Relaxed surfaces of Pr2Co2I (P63/mmc)

Miller indices refer to the conventional cell with roughly a = 4.1 Å, c = 17.8 Å. A slab's termination, or an adsorbate's site, needn't be the most stable one. Unless it was free, the lattice is the bulk crystal's, which may come from another functional.

A (0001) slab (8 Co, 4 I and 8 Pr atoms, net moment 10.6 μB), relaxed in r2SCAN:
20
Lattice="4.0816 0 0 0 7.0695 0 0 0 33.3546" pbc="T T F"
I 2.041 5.895 7.941
Pr 0 7.031 10.329
Pr 2.041 3.604 10.361
Co 0 2.353 12.141
Co 2.041 1.178 12.182
Co 0 4.718 12.209
Co 2.041 5.893 12.363
Pr 0 0.004 14.147
Pr 2.041 3.502 14.116
I 2.041 1.169 16.689
I 0 4.703 16.666
Pr 2.041 3.539 19.208
Pr 0 7.037 19.239
Co 0 2.358 20.991
Co 2.041 1.183 21.145
Co 0 4.713 21.172
Co 2.041 5.888 21.214
Pr 0 0.07 22.993
Pr 2.041 3.497 23.026
I 0 2.36 25.413

A (10-13) slab (16 Co, 8 I and 16 Pr atoms, net moment 17.9 μB), relaxed in r2SCAN:
40
Lattice="4.0816 0 0 2.0408 20.7147 0 0 0 26.655" pbc="T T F"
Pr 4.082 17.35 7.969
Co 2.041 19.378 7.967
Pr 2.041 10.998 8.323
I 4.082 13.925 8.27
Co 4.082 9.08 8.715
I 2.041 3.449 8.846
Pr 4.082 6.159 9.337
Co 2.041 8.36 9.568
Pr 4.082 20.613 9.572
Co 2.041 18.329 9.895
Pr 2.041 15.453 10.823
Co 4.082 17.689 10.808
Co 2.041 7.051 11.439
Pr 4.082 9.342 11.428
I 2.041 12.113 11.518
I 4.082 1.411 11.919
Pr 2.041 4.214 12.229
Co 4.082 6.357 12.299
Pr 2.041 18.756 12.747
Co 4.082 16.411 12.787
Pr 4.082 13.625 13.908
Co 2.041 15.971 13.868
Co 4.082 5.31 14.356
Pr 2.041 7.453 14.426
I 4.081 10.256 14.736
I 4.082 20.269 15.137
Pr 4.082 2.325 15.227
Co 2.041 4.616 15.216
Co 2.041 14.693 15.846
Pr 4.082 16.929 15.832
Co 4.082 14.053 16.76
Co 2.041 3.307 17.087
Pr 2.041 11.769 17.083
Pr 4.082 5.508 17.318
I 2.041 8.218 17.809
Co 4.082 2.587 17.94
Pr 2.041 0.669 18.332
I 2.041 18.456 18.385
Co 4.082 13.004 18.688
Pr 2.041 15.032 18.686

A (11-22) slab (24 Co, 12 I and 24 Pr atoms, net moment 22.9 μB), relaxed in r2SCAN:
60
Lattice="7.0695 0 0 0 18.2567 0 0 0 28.3413" pbc="T T F"
Pr 0.051 15.686 7.832
Co 2.355 17.238 8.445
Co 4.714 17.265 8.45
Pr 0.058 0.833 8.643
I 2.221 3.51 8.934
I 1.077 12.688 8.889
Pr 3.491 15.04 9.749
Pr 0.076 6.094 9.826
Co 5.905 16.823 10.283
Co 1.154 17.006 10.324
Co 4.742 7.736 10.44
Pr 3.542 0.538 10.528
Co 2.385 7.797 10.464
Pr 0.06 9.582 10.545
I 5.884 3.029 11.028
I 4.707 12.11 11.067
Pr 3.55 5.486 11.645
Pr 7.047 14.546 11.76
Co 1.176 7.205 12.247
Co 2.353 16.36 12.192
Co 4.697 16.513 12.223
Co 5.932 7.422 12.298
Pr 3.557 9.215 12.56
Pr 7.062 0.044 12.674
I 2.337 2.52 13.145
I 1.161 11.615 13.115
Pr 3.544 14.091 13.682
Pr 7.064 4.978 13.771
Co 5.897 15.908 14.136
Co 4.706 6.796 14.165
Co 2.363 6.915 14.206
Co 1.171 16.026 14.176
Pr 3.529 17.845 14.57
Pr 0.009 8.731 14.66
I 5.872 2.046 15.196
I 4.695 11.208 15.226
Pr 3.528 4.522 15.668
Pr 0.023 13.608 15.782
Co 2.398 15.401 16.043
Co 1.162 6.309 16.118
Co 5.888 6.463 16.149
Co 4.711 15.618 16.095
Pr 3.512 8.277 16.582
Pr 0.015 17.337 16.697
I 2.349 1.536 17.313
I 1.172 10.712 17.274
Pr 0.007 4.028 17.814
Pr 3.595 13.241 17.796
Co 5.92 15.026 17.877
Co 1.207 15.086 17.902
Co 4.689 5.817 18.017
Co 2.37 6 18.058
Pr 3.61 16.728 18.516
Pr 7.026 7.782 18.593
I 5.756 1.056 19.407
I 4.612 10.134 19.452
Pr 3.592 3.732 19.698
Co 1.179 5.558 19.891
Co 5.89 5.584 19.896
Pr 3.586 7.136 20.51

A (0001) slab (4 Co, 2 I and 4 Pr atoms, net moment 5.7 μB), relaxed in r2SCAN with the first 4 atoms held:
10
Lattice="4.0816 0 0 -2.0408 3.5348 0 0 0 30.799" pbc="T T F"
I 0 2.357 14.122
Pr 0 0 16.677
Co 2.041 1.178 18.532
Co 0 2.357 18.608
Pr 0 0 7.816
Co 0 2.357 9.625
Co 2.041 1.178 9.686
Pr 0 0 11.576
Pr 0 0 20.605
I 2.041 1.178 22.846

A (10-12) slab (16 Co, 8 I and 16 Pr atoms, net moment 14.9 μB), relaxed in r2SCAN:
40
Lattice="4.0816 0 0 0 19.1475 0 0 0 27.6051" pbc="T T F"
I 0 11.499 7.623
Pr 0 17.919 7.83
Pr 2.041 8.758 8.054
Co 2.041 16.21 8.614
Co 0 6.873 8.728
I 2.041 1.208 9.433
Pr 2.041 13.508 9.622
Co 0 15.754 9.627
Co 2.041 6.291 9.673
Pr 0 4.112 9.785
I 2.041 10.275 11.068
Pr 2.041 16.985 11.236
Pr 0 7.527 11.364
Co 0 14.603 11.592
Co 2.041 5.23 11.711
Co 0 4.713 12.694
Co 2.041 14.351 12.709
Pr 2.041 2.611 13
Pr 0 12.165 13.095
I 0 18.99 13.078
I 0 8.864 14.527
Pr 0 15.689 14.51
Pr 2.041 6.096 14.605
Co 0 3.994 14.911
Co 2.041 13.504 14.896
Co 2.041 3.477 15.894
Co 0 13.252 16.013
Pr 0 1.18 16.241
Pr 2.041 10.869 16.369
I 2.041 17.579 16.537
Pr 0 4.595 17.82
Co 2.041 2.416 17.932
Co 0 12.1 17.978
Pr 2.041 14.346 17.983
I 2.041 7.498 18.172
Co 0 1.833 18.877
Co 2.041 11.645 18.991
Pr 2.041 19.097 19.551
Pr 0 9.935 19.775
I 0 16.355 19.982

A (11-23) slab (24 Co, 12 I and 24 Pr atoms, net moment 23.1 μB), relaxed in r2SCAN with the first 23 atoms held:
60
Lattice="7.0695 0 0 3.5348 18.8184 0 0 0 27.4055" pbc="T T F"
Pr 7.07 13.709 11.64
I 2.357 1.551 11.773
Pr 3.535 8.211 11.906
Co 9.426 15.463 12.243
Co 4.713 15.534 12.268
Pr 7.07 3.967 12.604
I 8.248 10.628 12.738
Pr 7.07 17.289 12.871
Co 4.713 5.722 13.208
Co 2.357 5.793 13.233
Pr 3.535 13.045 13.569
I 5.891 0.887 13.703
Pr 7.07 7.547 13.836
Co 5.891 14.799 14.173
Co 8.248 14.87 14.198
Pr 3.535 3.303 14.534
I 4.713 9.964 14.668
Pr 3.535 16.625 14.801
Co 1.178 5.058 15.138
Co 5.891 5.129 15.162
Pr 7.07 12.381 15.499
I 2.357 0.223 15.633
Pr 3.535 6.884 15.766
I 2.371 2.992 7.781
Pr 7.122 15.298 7.856
I 8.144 12.184 8.591
Co 4.696 16.799 8.627
Co 9.404 16.812 8.62
Pr 7.158 5.385 8.79
Pr 6.971 18.699 8.933
Co 4.738 7.013 9.587
Co 2.387 7.08 9.621
Pr 3.484 14.42 9.683
I 5.919 2.304 9.753
Pr 7.122 8.839 9.911
Co 5.895 16.121 10.371
Co 8.214 16.312 10.439
Pr 3.571 4.625 10.53
I 4.71 11.336 10.708
Pr 3.526 18.045 10.879
Co 1.182 6.281 11.306
Co 5.932 6.512 11.385
Co 9.463 14.07 16.011
Co 4.701 14.253 16.078
Pr 7.089 2.603 16.542
I 8.246 9.278 16.688
Pr 7.112 15.921 16.769
Co 4.696 4.336 16.977
Co 2.374 4.521 17.04
Pr 3.588 11.707 17.469
Pr 7.032 6.234 17.723
Co 5.894 13.573 17.829
Co 8.26 13.561 17.831
I 9.397 18.239 17.924
Pr 3.569 2.099 18.413
Pr 3.467 15.045 18.618
Co 1.182 3.876 18.804
Co 5.901 3.894 18.811
I 4.617 8.481 18.813
Pr 3.596 5.394 19.58

A (11-22) slab (24 Co, 12 I and 24 Pr atoms, net moment 23.1 μB), relaxed in r2SCAN:
60
Lattice="7.0695 0 0 0 18.2567 0 0 0 27.4949" pbc="T T F"
I 1.149 12.601 7.656
Pr 7.015 6.26 8.4
Pr 3.446 15.025 8.414
Co 2.378 7.806 9.043
Co 4.753 7.829 9.035
Co 5.888 16.738 9
Co 1.177 16.827 9.013
Pr 3.568 0.248 9.113
Pr 0.114 9.705 9.167
I 5.854 3.144 9.313
I 4.682 12.132 9.734
Pr 3.598 5.574 10.288
Pr 7.043 14.511 10.25
Co 2.359 16.245 10.816
Co 1.182 7.29 10.852
Co 5.946 7.494 10.907
Co 4.682 16.452 10.852
Pr 0.001 0.026 11.057
Pr 3.555 9.249 11.194
I 2.367 2.517 11.477
I 1.16 11.618 11.829
Pr 0.007 5.009 12.285
Pr 3.54 14.062 12.39
Co 5.892 15.895 12.749
Co 4.718 6.814 12.76
Co 2.372 6.944 12.806
Co 1.166 16.015 12.774
Pr 3.536 17.823 13.17
Pr 0.017 8.728 13.283
I 5.883 2.068 13.6
I 4.722 11.169 13.895
Pr 3.518 4.51 14.212
Pr 7.068 13.672 14.325
Co 1.163 6.294 14.689
Co 5.887 6.424 14.734
Co 2.369 15.48 14.721
Co 4.712 15.599 14.745
Pr 7.065 17.433 15.105
Pr 3.527 8.229 15.21
I 2.375 1.62 15.666
I 1.168 10.721 16.018
Pr 7.049 3.989 16.301
Pr 3.534 13.212 16.438
Co 4.659 5.744 16.588
Co 2.352 5.948 16.643
Co 5.923 15.043 16.642
Co 1.175 15.25 16.679
Pr 7.007 7.664 17.207
Pr 3.562 16.984 17.245
I 5.923 1.106 17.76
I 4.751 10.094 18.182
Pr 3.421 3.533 18.328
Pr 7.036 12.99 18.382
Co 1.157 5.432 18.452
Co 5.851 5.408 18.46
Co 2.357 14.668 18.482
Co 4.716 14.757 18.495
Pr 3.589 6.978 19.095
Pr 0.089 16.47 19.081
I 2.386 0.637 19.839

A (10-10) slab (12 Co, 6 I and 12 Pr atoms, net moment 15.5 μB), relaxed in r2SCAN:
30
Lattice="4.0816 0 0 0 17.7946 0 0 0 24.9861" pbc="T T F"
I 0 13.346 7.621
Co 0 9.01 8.021
Co 0 17.682 8.021
Pr 2.041 10.893 8.913
Pr 2.041 15.799 8.913
Pr 2.041 1.668 9.006
Pr 2.041 7.229 9.006
I 0 4.449 9.715
Co 0 9.078 10.224
Co 0 17.614 10.224
Co 2.041 8.945 11.327
Co 2.041 17.747 11.327
I 2.041 13.346 11.405
Pr 0 1.916 12.441
Pr 0 6.981 12.441
Pr 0 10.813 12.545
Pr 0 15.878 12.545
I 2.041 4.449 13.581
Co 2.041 0.047 13.659
Co 2.041 8.85 13.659
Co 0 0.181 14.762
Co 0 8.717 14.762
I 0 13.346 15.271
Pr 2.041 10.566 15.98
Pr 2.041 16.126 15.98
Pr 2.041 1.996 16.073
Pr 2.041 6.902 16.073
Co 0 0.113 16.965
Co 0 8.784 16.965
I 0 4.449 17.365

A (11-21) slab (24 Co, 12 I and 24 Pr atoms, net moment 23.2 μB), relaxed in r2SCAN with the first 22 atoms held:
60
Lattice="7.0695 0 0 3.5348 17.9113 0 0 0 27.4339" pbc="T T F"
Pr 3.535 10.022 11.544
I 8.248 12.561 11.835
Pr 3.535 15.1 12.126
Co 5.891 16.943 12.338
Co 8.248 17.019 12.346
Pr 7.07 0.951 12.558
I 2.357 3.49 12.849
Pr 7.07 6.029 13.14
Co 2.357 7.947 13.36
Co 4.713 7.872 13.351
Pr 7.07 9.79 13.571
I 4.713 12.329 13.863
Pr 7.07 14.868 14.154
Co 9.426 16.711 14.365
Co 4.713 16.786 14.374
Pr 3.535 0.718 14.585
I 5.891 3.257 14.876
Pr 3.535 5.796 15.167
Co 8.248 7.639 15.379
Co 5.891 7.714 15.387
Pr 3.535 9.557 15.599
I 8.248 12.096 15.89
I 8.232 13.061 7.645
Pr 3.439 15.588 8.115
Pr 7.121 1.252 8.474
I 2.194 3.995 8.504
Co 5.88 17.339 8.516
Co 8.221 17.446 8.525
Pr 7.134 6.683 9.081
Pr 7.162 10.274 9.434
Co 2.382 8.438 9.549
Co 4.738 8.382 9.526
I 4.681 12.829 9.733
Pr 7.042 15.263 9.983
Pr 3.523 1.221 10.414
Co 9.423 17.088 10.363
Co 4.685 17.295 10.387
I 5.882 3.743 10.636
Pr 3.55 6.259 10.971
Co 8.242 8.034 11.371
Co 5.926 8.244 11.401
Pr 3.535 14.606 16.254
Co 5.911 16.441 16.326
Co 8.236 16.628 16.347
Pr 7.074 0.508 16.732
I 2.364 3 17.084
Pr 7.085 5.516 17.311
Co 4.702 7.329 17.336
Co 2.386 7.516 17.353
Pr 7.047 9.308 17.644
Pr 7.035 14.533 18.202
Co 9.439 16.249 18.188
Co 4.709 16.342 18.2
I 4.758 11.823 18.272
Pr 3.611 0.121 18.638
I 5.769 2.761 19.225
Pr 3.597 5.439 19.242
Co 5.915 7.288 19.225
Co 8.268 7.263 19.219
Pr 3.608 8.91 19.645

A (11-20) slab (24 Co, 12 I and 24 Pr atoms, net moment 23 μB), relaxed in r2SCAN:
60
Lattice="7.0695 0 0 0 17.7946 0 0 0 25.764" pbc="T T F"
I 2.222 4.449 7.505
I 4.847 13.346 7.505
Pr 0.066 1.767 7.804
Pr 0.066 7.13 7.804
Pr 7.003 10.664 7.804
Pr 7.003 16.028 7.804
Co 4.707 0.046 8.038
Co 2.363 8.943 8.038
Co 4.707 8.851 8.038
Co 2.363 17.748 8.038
Pr 3.531 1.93 9.718
I 5.89 4.449 9.666
Pr 3.531 6.967 9.718
Pr 3.538 10.827 9.718
I 1.18 13.346 9.666
Pr 3.538 15.865 9.718
Co 1.16 0.097 9.912
Co 1.16 8.8 9.912
Co 5.91 8.995 9.912
Co 5.91 17.697 9.912
I 2.333 4.449 11.84
I 4.737 13.346 11.84
Co 4.707 0.065 11.876
Pr 7.067 1.919 11.908
Pr 7.067 6.979 11.908
Co 4.707 8.832 11.876
Co 2.363 8.962 11.876
Pr 0.002 10.816 11.908
Pr 0.002 15.876 11.908
Co 2.363 17.73 11.876
Co 1.172 0.065 13.888
Pr 3.533 1.919 13.856
I 5.868 4.449 13.924
Pr 3.533 6.979 13.856
Co 1.172 8.832 13.888
Co 5.897 8.962 13.888
Pr 3.537 10.816 13.856
I 1.202 13.346 13.924
Pr 3.537 15.876 13.856
Co 5.897 17.73 13.888
Co 4.695 0.097 15.852
Co 4.695 8.8 15.852
Co 2.375 8.995 15.852
Co 2.375 17.697 15.852
Pr 7.066 1.93 16.046
Pr 7.066 6.967 16.046
Pr 0.004 10.827 16.046
Pr 0.004 15.865 16.046
I 2.355 4.449 16.098
I 4.714 13.346 16.098
Co 1.172 0.046 17.726
Co 1.172 8.851 17.726
Co 5.898 8.943 17.726
Co 5.898 17.748 17.726
Pr 3.601 1.767 17.96
Pr 3.601 7.13 17.96
Pr 3.468 10.664 17.96
Pr 3.468 16.028 17.96
I 5.757 4.449 18.259
I 1.313 13.346 18.259

A (10-11) slab (12 Co, 6 I and 12 Pr atoms, net moment 12.8 μB), relaxed in r2SCAN:
30
Lattice="4.0816 0 0 2.0408 18.1423 0 0 0 25.2234" pbc="T T F"
Pr 4.082 1.551 7.794
Co 2.041 9.01 8.234
I 2.041 13.382 8.717
Co 2.041 0.038 8.882
Pr 4.082 7.072 8.861
I 2.041 4.202 8.994
Pr 4.082 10.698 9.46
Co 2.041 17.907 9.941
Pr 4.082 15.695 10.295
Co 2.041 8.657 10.41
Pr 2.041 1.27 11.349
Co 4.082 8.295 11.474
Co 2.041 17.112 12.056
Pr 2.041 6.171 12.19
I 4.082 12.565 12.338
I 4.082 3.512 12.886
Pr 2.041 9.905 13.033
Co 4.082 17.106 13.168
Co 4.082 7.781 13.75
Pr 2.041 14.806 13.875
Co 2.041 7.419 14.814
Pr 4.082 0.382 14.928
Co 4.082 16.312 15.283
Pr 4.082 5.378 15.763
I 2.041 11.874 16.229
Co 2.041 16.038 16.341
Pr 4.082 9.004 16.362
I 2.041 2.694 16.506
Co 2.041 7.066 16.99
Pr 4.082 14.525 17.43
